Relaxed point defects in Li2MgGeSe4 (Pmn21)

Each is one defect in a periodic cell, named by the atoms that it adds and removes. Nearby atoms may have rearranged, and its site needn't be the most stable one. Unless it was free, the lattice is the bulk crystal's, which may come from another functional.

Se in place of one Li atom (Ge6Li11Mg6Se25, charge +3), relaxed in r2SCAN+rVV10:
48
Lattice="0 7.1642 -6.6373 8.0374 0 -6.6373 -8.0374 -7.1642 -6.6373" pbc="T T T"
Se -0.012 -0.991 -17.333
Ge -0.144 1.191 -16.58
Se 0.051 1.467 -14.271
Se -0.065 -5.783 -14.192
Se -2.1 -2.239 -14.105
Se 2.076 -2.217 -14.077
Se -3.939 0.934 -14.066
Se 3.942 0.969 -14.049
Se 5.985 4.706 -14.048
Li -2.094 -4.575 -13.155
Ge -4.066 -1.332 -13.192
Mg -0.096 -0.87 -13.22
Li -2.005 2.441 -13.209
Li 2.104 2.455 -13.18
Se -4.019 -1.368 -10.862
Se 4.066 -1.369 -10.884
Se 4.029 5.79 -10.934
Se 1.9 -4.806 -10.71
Se -1.964 -4.718 -10.686
Se -0.002 -0.966 -10.696
Se -1.836 2.409 -10.717
Se 1.957 2.383 -10.693
Se 6.138 2.408 -10.721
Mg -4.044 -6.163 -10.138
Li -6.094 -2.359 -9.995
Li 1.966 -2.253 -9.978
Mg -3.814 0.996 -9.967
Mg 4.038 1.024 -9.984
Li 6.06 4.815 -9.981
Li -1.923 -2.306 -9.907
Ge 0.06 1.243 -9.899
Li 2.005 4.784 -9.944
Se 2.181 -2.369 -7.48
Se 0.063 1.326 -7.55
Se -2.069 -2.374 -7.414
Se 4.272 0.949 -7.417
Se 2.092 4.767 -7.404
Se -5.995 -4.78 -6.658
Mg 0.083 -1.062 -6.673
Li -2.041 2.293 -6.657
Li 2.202 2.286 -6.726
Ge 4.099 -1.274 -6.65
Ge -3.886 -1.196 -6.563
Mg -0.02 6.022 -6.615
Se 0.046 -0.988 -4.051
Se 1.94 2.428 -4.116
Ge 0.029 1.253 -3.494
Li -1.909 -2.356 -3.277

Se in place of one Li atom (Ge6Li11Mg6Se25, charge -1), loosely relaxed in r2SCAN+rVV10:
48
Lattice="0 7.1642 -6.6373 8.0374 0 -6.6373 -8.0374 -7.1642 -6.6373" pbc="T T T"
Se -0.122 -1.027 -17.229
Ge -0.023 1.243 -16.539
Se -3.132 0.312 -14.155
Se 0.067 1.44 -14.184
Se 3.977 1.109 -14.134
Se 2.056 -2.283 -14.001
Se 5.891 4.834 -13.975
Se -2.035 -2.736 -13.932
Mg -0.135 -0.988 -13.343
Li 2.091 2.498 -13.275
Li -1.882 -5.092 -13.154
Ge -4.001 -1.618 -13.153
Se 1.798 -4.894 -10.934
Se 3.961 -1.265 -10.943
Se 3.937 6.04 -10.859
Se -4.116 -1.485 -10.81
Se -0.055 -0.951 -10.757
Se -2.023 2.386 -10.799
Se 1.835 2.43 -10.757
Se -1.954 -4.784 -10.674
Se 6.01 2.364 -10.707
Li 1.923 -2.454 -10.103
Mg -4.143 1.011 -10.105
Li -1.967 -2.366 -9.95
Mg 3.911 1.071 -9.969
Ge -0.095 1.271 -9.996
Li 1.938 4.855 -9.95
Li -6.208 -2.467 -9.868
Mg -4.19 -5.837 -9.807
Li 5.903 4.795 -9.842
Se -7.84 -5.885 -7.585
Se -0.049 1.447 -7.637
Se 2.076 -2.266 -7.462
Se -2.058 -2.097 -7.461
Se -4.452 -4.863 -7.372
Se 4.05 1.046 -7.395
Se 2.028 4.713 -7.401
Li -2.036 -4.473 -6.698
Ge -4.063 -1.1 -6.675
Li 2.033 2.319 -6.691
Ge 3.973 -1.155 -6.577
Mg 0.022 -0.891 -6.626
Li -2.106 2.396 -6.597
Mg -0.023 6.13 -6.545
Se 1.692 2.357 -4.219
Se -0.109 -1.044 -4.066
Li -2.083 -2.379 -3.266
Ge -0.123 1.171 -3.253

Se in place of one Li atom (Ge6Li11Mg6Se25, charge -3), loosely relaxed in r2SCAN+rVV10:
48
Lattice="0 7.1642 -6.6373 8.0374 0 -6.6373 -8.0374 -7.1642 -6.6373" pbc="T T T"
Se -0.178 -0.979 -17.413
Ge -0.06 1.202 -16.498
Se 1.658 -1.915 -14.469
Se 0.208 -5.72 -14.196
Se -0.094 1.247 -14.135
Se 4.06 1.325 -14.088
Se -2.158 -2.615 -13.957
Se -4.064 0.78 -13.957
Se 6.115 4.813 -14.017
Li -2.157 2.458 -13.39
Li 2.016 2.396 -13.331
Mg -0.285 -1.095 -13.164
Li -1.916 -4.988 -13.116
Ge -3.998 -1.385 -13.136
Se 1.723 -4.85 -10.903
Se 4.038 -1.393 -10.863
Se 4.024 5.839 -10.873
Se -4.026 -1.341 -10.768
Se -1.926 2.348 -10.81
Se 0.025 -1.02 -10.652
Se 6.11 2.349 -10.719
Se 1.905 2.36 -10.748
Se -2.021 -4.799 -10.612
Li -6.218 -2.42 -10.212
Mg 4.012 0.939 -10.045
Ge -0.03 1.229 -9.958
Mg -4.098 -6.123 -9.854
Li 2.04 -2.473 -9.943
Mg -4.132 1.168 -9.931
Li 6.031 4.745 -9.851
Li 1.996 4.767 -9.88
Li -1.925 -2.387 -9.777
Se 0.056 1.441 -7.595
Se -1.466 -2.432 -7.372
Se 2.157 -2.298 -7.389
Se 4.152 0.977 -7.426
Se 2.073 4.706 -7.311
Se -5.038 -3.728 -7.098
Ge -3.789 -1.379 -6.796
Li 2.173 2.281 -6.689
Mg 0.081 6.249 -6.678
Ge 4.135 -1.261 -6.636
Li -2.023 2.435 -6.646
Mg 0.221 -0.879 -6.546
Se 1.873 2.279 -4.185
Se 0.002 -1.019 -3.981
Li -2.007 -2.414 -3.277
Ge -0.027 1.207 -3.224

Se in place of one Li atom (Ge6Li11Mg6Se25, charge +2, atomic moments summing to 0.7 μB), relaxed in r2SCAN+rVV10:
48
Lattice="0 7.1642 -6.6373 8.0374 0 -6.6373 -8.0374 -7.1642 -6.6373" pbc="T T T"
Se 0.016 -0.969 -17.255
Ge -0.026 1.255 -16.527
Se 0.008 -5.958 -14.277
Se -0.041 1.488 -14.189
Se -3.91 0.83 -14.146
Se 6.007 4.777 -14.08
Se -2.055 -2.316 -14.048
Se 2.044 -2.116 -14.035
Se 3.973 1.066 -14
Li -1.968 -4.681 -13.179
Ge -4.023 -1.389 -13.167
Mg -0.078 -0.862 -13.184
Li 2.044 2.449 -13.194
Li -2.1 2.473 -13.193
Se 4.073 -1.301 -10.861
Se 4.053 5.767 -10.943
Se -4.008 -1.354 -10.84
Se 1.925 -4.767 -10.658
Se -1.897 -4.729 -10.701
Se -1.906 2.393 -10.701
Se 1.912 2.414 -10.688
Se 6.14 2.405 -10.728
Se 0.002 -0.957 -10.648
Mg -3.984 -6.161 -10.21
Li 1.995 -2.283 -10.004
Mg 4.011 1.076 -9.952
Li -6.068 -2.338 -9.912
Li -1.927 -2.329 -9.901
Mg -3.952 1.039 -9.929
Ge 0.014 1.264 -9.894
Li 2.003 4.814 -9.934
Li 6.095 4.814 -9.94
Se 2.184 -2.367 -7.493
Se 0.031 1.339 -7.543
Se -2.153 -2.347 -7.409
Se 4.204 0.991 -7.369
Se 2.124 4.722 -7.397
Se -5.928 -4.92 -7.092
Mg 0.041 -1.079 -6.756
Ge 4.088 -1.257 -6.66
Li 2.148 2.28 -6.672
Ge -3.97 -1.126 -6.555
Li -2.038 2.373 -6.648
Mg 0.038 5.953 -6.511
Se 0.058 -1.018 -4.154
Se 1.935 2.416 -4.096
Ge 0.017 1.204 -3.512
Li -1.904 -2.353 -3.328

Se in place of one Mg atom (Ge6Li12Mg5Se25, charge +2), relaxed in r2SCAN+rVV10:
48
Lattice="0 7.1642 -6.6373 8.0374 0 -6.6373 -8.0374 -7.1642 -6.6373" pbc="T T T"
Se -0.01 -0.971 -17.342
Ge -0.015 1.243 -16.568
Se -0.026 -5.798 -14.227
Se -0.001 1.301 -14.21
Se -2.163 -2.43 -14.099
Se 2.168 -2.407 -14.085
Se 4.033 1.031 -14.059
Se 5.944 4.838 -14.113
Se -4.042 0.98 -14.019
Mg -0.034 -1.115 -13.434
Ge -4.037 -1.246 -13.281
Li -2.083 -4.789 -13.221
Li -2.043 2.265 -13.22
Li 2.021 2.29 -13.217
Se -4.03 -1.374 -10.928
Se 4.05 -1.311 -10.903
Se 4.003 5.841 -10.914
Se 0.022 -1.096 -10.819
Se 6.126 2.433 -10.783
Se -1.928 -4.771 -10.698
Se 1.89 -4.768 -10.72
Se -1.908 2.325 -10.665
Se 1.898 2.341 -10.673
Ge 0.003 1.095 -10.095
Li -1.96 -2.359 -10.039
Li 1.99 -2.369 -10.026
Li -6.084 -2.324 -9.972
Mg -4.087 0.994 -10.022
Mg 4.077 1.059 -9.97
Li 1.994 4.769 -9.962
Li 6.07 4.84 -9.961
Mg -4.012 -6.111 -9.95
Se 0.014 1.16 -7.596
Se 2.205 -2.419 -7.461
Se 2.059 4.801 -7.45
Se -2.162 -2.375 -7.446
Se 3.99 1.029 -7.4
Li -5.984 -4.818 -6.604
Ge 4.088 -1.157 -6.606
Ge -4.09 -1.146 -6.599
Se -0.005 -1.105 -6.635
Li -2.065 2.406 -6.648
Li 2.069 2.405 -6.595
Mg 0.012 6.155 -6.633
Se 1.928 2.419 -4.096
Se -0.005 -0.929 -4.04
Li -1.978 -2.407 -3.354
Ge 0 1.388 -3.29

Se in place of one Mg atom (Ge6Li12Mg5Se25, charge -2), loosely relaxed in r2SCAN+rVV10:
48
Lattice="0 7.1642 -6.6373 8.0374 0 -6.6373 -8.0374 -7.1642 -6.6373" pbc="T T T"
Se 0.071 -0.971 -17.408
Ge 0.066 1.236 -16.6
Se 0.13 1.205 -14.261
Se 0.073 -5.785 -14.179
Se -2.212 -2.463 -14.107
Se 6.002 4.804 -14.072
Se 1.764 -2.376 -13.965
Se -3.866 0.983 -13.983
Se 4.025 0.967 -14.036
Ge -4.067 -1.247 -13.272
Mg -0.278 -1.05 -13.28
Li 2.091 2.415 -13.263
Li -2.005 -4.828 -13.215
Li -1.687 2.496 -13.161
Se -3.914 -1.381 -10.905
Se 3.972 -1.283 -10.875
Se 4.092 5.941 -10.9
Se 0.071 -0.817 -10.797
Se 1.975 -4.766 -10.736
Se -1.828 -4.706 -10.698
Se 6.162 2.442 -10.707
Se -1.921 2.455 -10.674
Se 1.943 2.5 -10.733
Mg -3.969 1.021 -9.992
Mg 4.027 1.136 -9.981
Li 6.117 4.851 -9.985
Li 1.934 4.963 -10.039
Mg -3.97 -6.018 -9.948
Li -6.011 -2.304 -9.854
Li 1.902 -2.308 -9.874
Ge 0.038 1.359 -9.842
Li -1.635 -2.274 -9.734
Se -3.021 -2.841 -7.652
Se 0.05 1.184 -7.564
Se 2.225 -2.389 -7.409
Se 4.077 1.03 -7.396
Se 2.067 4.778 -7.445
Se -0.705 -2.362 -7.311
Mg 0.011 6.15 -6.715
Li -5.869 -4.789 -6.643
Ge -4.345 -1.208 -6.573
Ge 4.061 -1.218 -6.648
Li -1.924 2.324 -6.635
Li 2.009 2.319 -6.605
Se 0.025 -0.834 -4.266
Se 1.957 2.475 -4.035
Li -1.855 -2.228 -3.384
Ge 0.045 1.229 -3.291

Se in place of one Mg atom (Ge6Li12Mg5Se25, charge +1, atomic moments summing to 0.6 μB), relaxed in r2SCAN+rVV10:
48
Lattice="0 7.1642 -6.6373 8.0374 0 -6.6373 -8.0374 -7.1642 -6.6373" pbc="T T T"
Se 0.018 -0.973 -17.355
Ge 0.003 1.239 -16.575
Se -0.004 -5.802 -14.178
Se 0.032 1.303 -14.222
Se -2.137 -2.431 -14.097
Se 2.116 -2.414 -14.1
Se 4.024 1.019 -14.085
Se 5.972 4.794 -14.056
Se -4.037 0.96 -14.045
Mg -0.035 -1.099 -13.405
Ge -4.02 -1.262 -13.281
Li -2.035 2.258 -13.298
Li 2.06 2.384 -13.296
Li -2.068 -4.796 -13.201
Se -4.009 -1.36 -10.922
Se 4.03 -1.318 -10.915
Se 4.064 5.825 -10.91
Se 0.041 -1.018 -10.815
Se 6.139 2.348 -10.762
Se -1.928 2.364 -10.789
Se 1.936 2.371 -10.776
Se -1.921 -4.759 -10.673
Se 1.895 -4.744 -10.723
Ge 0.008 1.201 -10.113
Mg -4.017 -6.136 -9.985
Li -6.068 -2.38 -10.004
Li -1.908 -2.321 -10.036
Li 1.977 -2.328 -9.951
Mg -4.054 1.027 -10.045
Mg 4.035 1.05 -9.957
Li 6.112 4.781 -9.987
Li 2.082 4.74 -9.939
Se 0.002 1.358 -7.715
Se 2.184 -2.379 -7.445
Se -2.186 -2.345 -7.435
Se 4.038 0.996 -7.387
Se 2.09 4.764 -7.416
Mg 0.021 6.136 -6.653
Li -5.962 -4.814 -6.604
Ge -4.139 -1.155 -6.613
Ge 4.06 -1.225 -6.625
Li 2.077 2.328 -6.612
Li -2.058 2.375 -6.646
Se -0.436 -0.862 -6.483
Se 1.891 2.343 -4.098
Se 0.036 -1.057 -3.885
Li -2.008 -2.426 -3.287
Ge -0.011 1.252 -3.248

Se in place of one Mg atom (Ge6Li12Mg5Se25, charge -1, atomic moments summing to 0.6 μB), loosely relaxed in r2SCAN+rVV10:
48
Lattice="0 7.1642 -6.6373 8.0374 0 -6.6373 -8.0374 -7.1642 -6.6373" pbc="T T T"
Se 0.065 -0.911 -17.298
Ge 0.032 1.332 -16.591
Se 0.019 -5.781 -14.161
Se 0.012 1.461 -14.236
Se -2.189 -2.394 -14.109
Se 1.873 -2.327 -14.017
Se -4.015 0.98 -14.046
Se 3.991 0.994 -13.985
Se 6.08 4.787 -14.004
Mg -0.196 -0.928 -13.477
Li -2.059 -4.787 -13.268
Ge -4.066 -1.236 -13.261
Li -2.063 2.327 -13.134
Li 2.079 2.374 -13.109
Se 0.13 -0.852 -10.973
Se -3.901 -1.299 -10.901
Se 4.029 -1.334 -10.864
Se 4.071 5.888 -10.875
Se -1.879 -4.696 -10.747
Se 1.953 -4.716 -10.747
Se 6.155 2.416 -10.692
Se -1.902 2.458 -10.632
Se 1.932 2.477 -10.589
Mg -4.006 -6.041 -10.011
Li -1.668 -2.253 -9.975
Mg 4.051 1.082 -9.954
Li 6.114 4.835 -9.991
Li -5.973 -2.289 -9.903
Li 1.915 -2.295 -9.902
Mg -4.007 1.086 -9.945
Ge 0.018 1.234 -9.916
Li 1.918 4.96 -9.932
Se -2.802 -2.705 -7.687
Se -0.028 0.836 -7.612
Se 2.373 -2.521 -7.463
Se -0.441 -2.093 -7.455
Se 4.037 0.976 -7.37
Se 2.064 4.752 -7.358
Li -5.959 -4.754 -6.648
Ge 4.118 -1.26 -6.607
Ge -4.254 -1.202 -6.557
Li -1.914 2.241 -6.607
Li 1.936 2.178 -6.582
Mg 0.046 6.183 -6.614
Se 0.057 -0.844 -4.238
Se 1.919 2.476 -4.044
Li -1.798 -2.219 -3.3
Ge 0.035 1.22 -3.262

Li in place of one Se atom (Ge6Li13Mg6Se23, charge +1), relaxed in r2SCAN+rVV10:
48
Lattice="0 7.1642 -6.6373 8.0374 0 -6.6373 -8.0374 -7.1642 -6.6373" pbc="T T T"
Se 0.069 -0.98 -17.194
Ge -0.023 1.329 -16.54
Mg 0.19 -1.162 -14.502
Se -0.033 1.331 -14.156
Se 0.048 -5.94 -14.103
Se -3.937 0.997 -14.037
Se 3.91 1.07 -14.009
Se 5.876 4.691 -14.014
Se -2.022 -2.357 -13.893
Li -2.017 -4.856 -13.283
Ge -4.044 -1.221 -13.293
Li -2.057 2.657 -13.267
Li 1.995 2.444 -13.117
Li -1.801 0.115 -12.137
Se 3.983 -1.321 -10.928
Se -3.84 -1.156 -10.916
Se 3.997 5.771 -10.868
Se -1.844 2.276 -10.777
Se -1.959 -4.799 -10.73
Se 1.847 -4.669 -10.709
Se 1.862 2.264 -10.651
Se 6.148 2.349 -10.618
Mg -4.056 -6.177 -9.997
Li -5.816 -2.431 -10.05
Mg 3.991 1.056 -9.953
Li -1.967 -2.436 -9.892
Li 1.901 -2.236 -9.922
Ge 0.045 0.793 -9.895
Mg -4.023 1.248 -9.929
Li 1.948 4.663 -9.91
Li 6.023 4.741 -9.883
Se -5.734 -2.501 -7.495
Se -0.03 1.473 -7.545
Se 2.039 -2.315 -7.391
Se -1.986 -2.153 -7.421
Se 4.044 0.959 -7.354
Se 2.138 4.707 -7.323
Li -5.949 -4.865 -6.595
Ge 4.005 -1.257 -6.597
Ge -3.983 -1.143 -6.64
Li 2.064 2.252 -6.565
Mg -0.052 5.979 -6.636
Mg 0.072 -0.824 -6.518
Li -2.098 2.297 -6.511
Se -0.01 -1.05 -3.962
Se 1.882 2.316 -4.041
Li -2.014 -2.465 -3.321
Ge -0.007 1.158 -3.194

Li in place of one Se atom (Ge6Li13Mg6Se23, charge +3), relaxed in r2SCAN+rVV10:
48
Lattice="0 7.1642 -6.6373 8.0374 0 -6.6373 -8.0374 -7.1642 -6.6373" pbc="T T T"
Se 0.063 -0.998 -17.385
Ge -0.693 0.894 -16.424
Se 3.908 1.043 -14.253
Se -0.102 1.419 -14.294
Se -0.128 -5.82 -14.213
Se 5.85 4.825 -14.182
Se -4.003 0.987 -14.099
Se -2.176 -2.384 -13.938
Se 1.989 -2.327 -13.852
Li -2.264 -4.873 -13.478
Mg -0.134 -0.985 -13.26
Li 2.072 2.439 -13.33
Li -2.162 2.524 -13.288
Ge -4.073 -1.179 -13.198
Se 4.045 5.707 -10.976
Se -2.145 -4.931 -10.889
Se 4.098 -1.232 -10.937
Se -4.087 -1.06 -10.82
Se -1.922 2.403 -10.753
Se 6.098 2.419 -10.786
Se 2.017 2.52 -10.823
Se -0.115 -0.841 -10.68
Li -4.469 1.383 -10.32
Mg -4.269 -6.304 -10.057
Li -2.174 -2.583 -10.142
Ge 0.125 1.46 -10.059
Li 1.982 -1.918 -9.956
Mg 4.053 1.12 -9.945
Li 6.076 4.736 -9.857
Li 1.999 4.859 -9.824
Li -6.007 -2.248 -9.74
Mg -2.22 0.095 -9.122
Li -5.982 -4.751 -7.752
Se -0.16 1.365 -7.687
Se -2.179 -2.158 -7.563
Se 2.049 -2.408 -7.532
Se 3.751 0.983 -7.395
Se 2.061 4.807 -7.297
Mg -0.121 6.118 -6.756
Ge 3.954 -1.248 -6.69
Mg 0.067 -1.009 -6.661
Li -2.211 2.482 -6.652
Ge -4.132 -1.109 -6.623
Li 1.88 2.416 -6.468
Se 0.094 -0.944 -4.107
Se 1.838 2.488 -3.925
Li -1.888 -2.318 -3.412
Ge -0.099 1.244 -3.295

Li in place of one Se atom (Ge6Li13Mg6Se23, charge -1), relaxed in r2SCAN+rVV10:
48
Lattice="0 7.1642 -6.6373 8.0374 0 -6.6373 -8.0374 -7.1642 -6.6373" pbc="T T T"
Se -0.002 -1.258 -17.388
Ge -0.207 0.86 -16.239
Li 1.239 2.646 -14.744
Se 0.018 -5.903 -14.294
Se 2.122 -2.378 -14.097
Se -2.029 -2.294 -14.024
Se -3.995 0.988 -13.989
Se 6.005 4.781 -14.046
Se 3.33 1.284 -13.92
Mg 0.157 -0.821 -13.762
Li -1.93 -4.753 -13.242
Ge -3.944 -1.206 -13.125
Li -2.035 2.288 -13.118
Li 2.867 3.342 -12.433
Se -0.115 -0.787 -11.134
Se 3.959 5.645 -10.966
Se 3.834 -1.363 -10.937
Se -2.026 -5.174 -10.775
Se -3.94 -1.317 -10.759
Se 5.994 2.261 -10.804
Se 1.618 -4.925 -10.645
Se -2.112 2.443 -10.623
Se 1.781 2.467 -10.369
Li 1.703 -2.335 -10.159
Li -1.792 -2.66 -10.097
Mg -4.145 -6.289 -9.956
Li -6.027 -2.533 -9.971
Mg 3.898 0.93 -9.951
Ge -0.195 1.224 -9.961
Li 6.045 4.657 -9.958
Mg -4.245 1.11 -9.832
Li 1.853 4.917 -9.795
Se -0.964 -3.234 -7.832
Se 2.208 -2.129 -7.557
Se -0.294 1.136 -7.594
Se 4.089 1.119 -7.374
Se 2.204 4.784 -7.319
Ge -3.856 -1.116 -6.763
Li 1.871 2.238 -6.791
Li -2.363 2.296 -6.787
Mg -0.077 -1.248 -6.687
Ge 4.145 -1.118 -6.691
Li -6.031 -4.743 -6.588
Mg 0.063 6.086 -6.623
Se 1.83 2.204 -4.216
Se -0.129 -1.095 -4.108
Ge -0.101 1.142 -3.376
Li -2.172 -2.287 -3.279

Li in place of one Se atom (Ge6Li13Mg6Se23, charge -3), relaxed in r2SCAN+rVV10:
48
Lattice="0 7.1642 -6.6373 8.0374 0 -6.6373 -8.0374 -7.1642 -6.6373" pbc="T T T"
Se 0.1 -0.896 -17.2
Ge -0.252 1.785 -16.033
Mg 0.288 -1.292 -14.596
Se -2.152 -2.487 -14.352
Se 0.033 -5.762 -14.292
Se 3.667 1.264 -14.169
Se -3.914 1.099 -14.138
Se 5.989 4.971 -14.049
Ge -3.82 -1.126 -13.38
Li -2.066 -4.768 -13.348
Se -0.088 0.543 -13.054
Li -1.799 2.307 -13.136
Li 1.665 2.295 -13.018
Se -3.676 -1.124 -11.03
Se -2.219 -4.759 -10.931
Se 3.497 -1.127 -10.873
Se 3.976 5.806 -10.903
Se 1.784 -4.491 -10.805
Se 5.96 2.341 -10.788
Se -2.216 2.703 -10.644
Se 1.67 2.577 -10.501
Li -5.877 -2.297 -10.424
Li 6.141 4.812 -10.242
Mg -4.108 -6.128 -10.081
Ge -0.299 1.034 -10.097
Mg -4.245 1.181 -10.121
Mg 3.73 1.192 -9.963
Li 1.016 -2.157 -9.884
Li 1.881 4.912 -9.843
Li -3.06 -2.983 -9.4
Li 3.558 -3.291 -9.33
Se -0.985 -2.966 -8.091
Se -5.371 -2.456 -7.844
Se -0.239 1.35 -7.49
Se 2.15 -2.273 -7.413
Se 3.964 1.113 -7.386
Se 2.15 4.965 -7.312
Li -2.28 2.443 -6.751
Li 1.848 2.397 -6.808
Li -5.902 -4.637 -6.679
Mg -0.112 -1.018 -6.741
Ge 4.026 -1.11 -6.623
Ge -3.664 -0.988 -6.647
Mg 0.047 6.259 -6.467
Se 1.811 2.326 -4.231
Se -0.093 -0.99 -4.123
Li -2.231 -1.987 -3.414
Ge -0.115 1.253 -3.397

Li in place of one Se atom (Ge6Li13Mg6Se23, charge +2, atomic moments summing to 0.6 μB), loosely relaxed in r2SCAN+rVV10:
48
Lattice="0 7.1642 -6.6373 8.0374 0 -6.6373 -8.0374 -7.1642 -6.6373" pbc="T T T"
Se 0.2 -0.85 -17.411
Ge -1.287 0.568 -16.176
Li 1.977 0.226 -15.742
Se 0.066 1.461 -14.402
Se -0.053 -5.821 -14.254
Se -3.858 1.07 -14.209
Se 3.963 1.099 -14.181
Se 5.92 4.852 -14.17
Se 2.016 -2.105 -14.105
Se -2.074 -2.28 -13.963
Li -2.172 -4.809 -13.448
Ge -4.009 -1.093 -13.262
Li -1.945 2.566 -13.319
Mg -0.097 -0.815 -13.191
Li 2.096 2.507 -13.237
Se 4.145 5.74 -10.962
Se -2.118 -4.869 -10.921
Se 4.015 -1.343 -10.943
Se -4.111 -1.071 -10.887
Se -1.812 2.427 -10.786
Se 6.068 2.368 -10.756
Se 2.125 2.514 -10.751
Se -0.097 -0.814 -10.623
Mg -4.209 -6.19 -10.197
Li -2.194 -2.572 -10.149
Li -6.038 -2.418 -10.021
Li 1.913 -2.156 -9.965
Ge 0.191 1.492 -10.01
Li 6.292 4.753 -9.955
Mg 4.065 1.008 -9.935
Li 2.053 4.909 -9.891
Mg -2.449 0.288 -9.414
Li -5.916 -4.658 -7.726
Se -2.133 -2.086 -7.611
Se -0.079 1.478 -7.648
Se 2.086 -2.353 -7.487
Se 3.845 0.999 -7.395
Se 2.131 4.895 -7.376
Ge 4.018 -1.226 -6.677
Mg 0.08 -0.913 -6.724
Mg -0.052 6.148 -6.688
Ge -4.055 -1.084 -6.631
Li -2.143 2.513 -6.633
Li 1.977 2.492 -6.571
Se 0.067 -0.996 -4.156
Se 1.801 2.403 -4.047
Li -1.914 -2.334 -3.404
Ge -0.101 1.189 -3.326

Li in place of one Se atom (Ge6Li13Mg6Se23, charge -2, atomic moments summing to 0.6 μB), loosely relaxed in r2SCAN+rVV10:
48
Lattice="0 7.1642 -6.6373 8.0374 0 -6.6373 -8.0374 -7.1642 -6.6373" pbc="T T T"
Se 0.09 -0.815 -17.205
Ge -0.265 1.915 -16.022
Mg 0.281 -1.329 -14.656
Se -0.002 -5.807 -14.269
Se -2.109 -2.465 -14.265
Se -3.995 1.079 -14.08
Se 3.779 1.195 -14.127
Se 5.963 4.939 -14.065
Se -0.054 0.923 -13.673
Li -2.066 -4.779 -13.305
Ge -3.857 -1.149 -13.341
Li -1.95 2.474 -13.17
Li 1.872 2.419 -13.063
Se -3.674 -1.159 -10.999
Se -2.294 -4.863 -10.868
Se 3.964 5.746 -10.888
Se 3.515 -1.129 -10.846
Se 5.973 2.362 -10.79
Se 1.83 -4.49 -10.682
Se -2.202 2.692 -10.652
Se 1.679 2.553 -10.575
Li -5.914 -2.267 -10.405
Li 6.157 4.836 -10.194
Mg -4.197 1.142 -10.066
Ge -0.278 1.055 -10.12
Mg -4.203 -6.212 -10.013
Mg 3.752 1.203 -9.953
Li 1.103 -2.124 -9.847
Li 1.848 4.877 -9.841
Li -3.214 -3.064 -9.389
Li 3.657 -3.271 -9.272
Se -1.038 -2.909 -8.232
Se -5.422 -2.489 -7.783
Se -0.194 1.3 -7.614
Se 2.161 -2.28 -7.407
Se 3.962 1.103 -7.364
Se 2.149 4.907 -7.311
Mg -0.103 -1.059 -6.765
Li 1.856 2.356 -6.756
Li -2.201 2.408 -6.743
Li -5.983 -4.672 -6.604
Ge -3.653 -1.062 -6.609
Ge 4.032 -1.118 -6.597
Mg 0.035 6.205 -6.474
Se -0.081 -0.976 -4.152
Se 1.795 2.336 -4.196
Li -2.202 -1.974 -3.423
Ge -0.131 1.252 -3.374

Li in place of one Ge atom (Ge5Li13Mg6Se24, charge -3), relaxed in r2SCAN+rVV10:
48
Lattice="0 7.1642 -6.6373 8.0374 0 -6.6373 -8.0374 -7.1642 -6.6373" pbc="T T T"
Se 0.055 -1.084 -17.293
Li 0.003 1.326 -16.629
Se -0.023 -5.919 -14.214
Se -2.087 -2.297 -14.102
Se 2.083 -2.267 -14.128
Se -4.069 0.987 -14.087
Se -0.034 1.544 -14.134
Se 5.956 4.781 -14.071
Se 4.023 1.028 -14.034
Mg -0.008 -0.791 -13.423
Ge -3.998 -1.198 -13.252
Li -2.078 -4.727 -13.243
Li -2.078 2.286 -13.164
Li 1.995 2.303 -13.186
Se -2.074 -4.715 -10.855
Se 2.032 -4.629 -10.854
Se -3.983 -1.25 -10.9
Se 4.042 -1.258 -10.919
Se 4.038 5.759 -10.91
Se 0.035 -1.016 -10.756
Se 6.144 2.339 -10.741
Se -1.935 2.354 -10.633
Se 1.911 2.417 -10.649
Li -6.065 -2.417 -10.095
Mg -3.854 -6.138 -10.028
Li -1.988 -2.465 -10.01
Li 2.034 -2.402 -9.997
Mg -4.195 1.143 -10.018
Mg 4.023 1.079 -9.994
Ge -0.005 1.179 -9.953
Li 6.189 4.801 -10.031
Li 1.969 4.832 -9.903
Se 0.03 1.228 -7.567
Se -2.154 -2.432 -7.407
Se 2.149 -2.436 -7.424
Se 4.019 0.959 -7.428
Se 2.135 4.756 -7.392
Ge -4.035 -1.202 -6.655
Mg -0.007 -1.173 -6.693
Li -2.017 2.343 -6.653
Li -5.987 -4.714 -6.617
Ge 4.032 -1.257 -6.628
Li 2.069 2.329 -6.602
Mg 0.029 6.056 -6.451
Se -0.016 -1.071 -4.101
Se 1.936 2.233 -4.084
Li -2.001 -2.388 -3.324
Ge 0.007 1.156 -3.284

Li in place of one Ge atom (Ge5Li13Mg6Se24, charge -2, atomic moments summing to 0.6 μB), relaxed in r2SCAN+rVV10:
48
Lattice="0 7.1642 -6.6373 8.0374 0 -6.6373 -8.0374 -7.1642 -6.6373" pbc="T T T"
Se 0.134 -1.034 -17.331
Li -0.32 1.266 -16.686
Se 0.094 1.567 -14.26
Se -0.057 -5.953 -14.199
Se 2.109 -2.379 -14.07
Se -2.037 -2.244 -14.12
Se -4.048 1.036 -14.046
Se 4.018 0.98 -14.015
Se 5.946 4.738 -14.049
Mg 0.07 -0.797 -13.49
Li -2.096 -4.703 -13.286
Ge -3.963 -1.177 -13.252
Li -1.999 2.328 -13.283
Li 2.053 2.343 -13.149
Se -2.204 -4.637 -10.889
Se 4.02 -1.362 -10.918
Se -3.988 -1.231 -10.9
Se 4.073 5.797 -10.888
Se 0.025 -0.974 -10.82
Se 1.951 -4.678 -10.689
Se 6.107 2.323 -10.713
Se -1.902 2.379 -10.717
Se 1.927 2.403 -10.644
Mg -3.948 -6.097 -10.016
Li -6.04 -2.436 -10.044
Li -1.972 -2.401 -10.029
Mg 4.009 1.003 -9.998
Mg -4.102 1.135 -9.992
Ge 0 1.196 -9.957
Li 6.224 4.815 -10.05
Li 1.94 -2.358 -9.916
Li 2.004 4.834 -9.916
Se 0.019 1.263 -7.58
Se -2.101 -2.403 -7.439
Se 2.15 -2.415 -7.38
Se 4.022 0.946 -7.439
Se 2.191 4.764 -7.407
Ge -4.01 -1.255 -6.652
Mg 0.01 -1.122 -6.66
Ge 4.052 -1.248 -6.606
Li -2.036 2.314 -6.614
Li 2.084 2.332 -6.617
Li -6.064 -4.833 -6.546
Mg 0.041 6 -6.506
Se -0.011 -1.072 -4.079
Se 1.876 2.256 -4.094
Li -1.977 -2.392 -3.293
Ge -0.022 1.151 -3.273
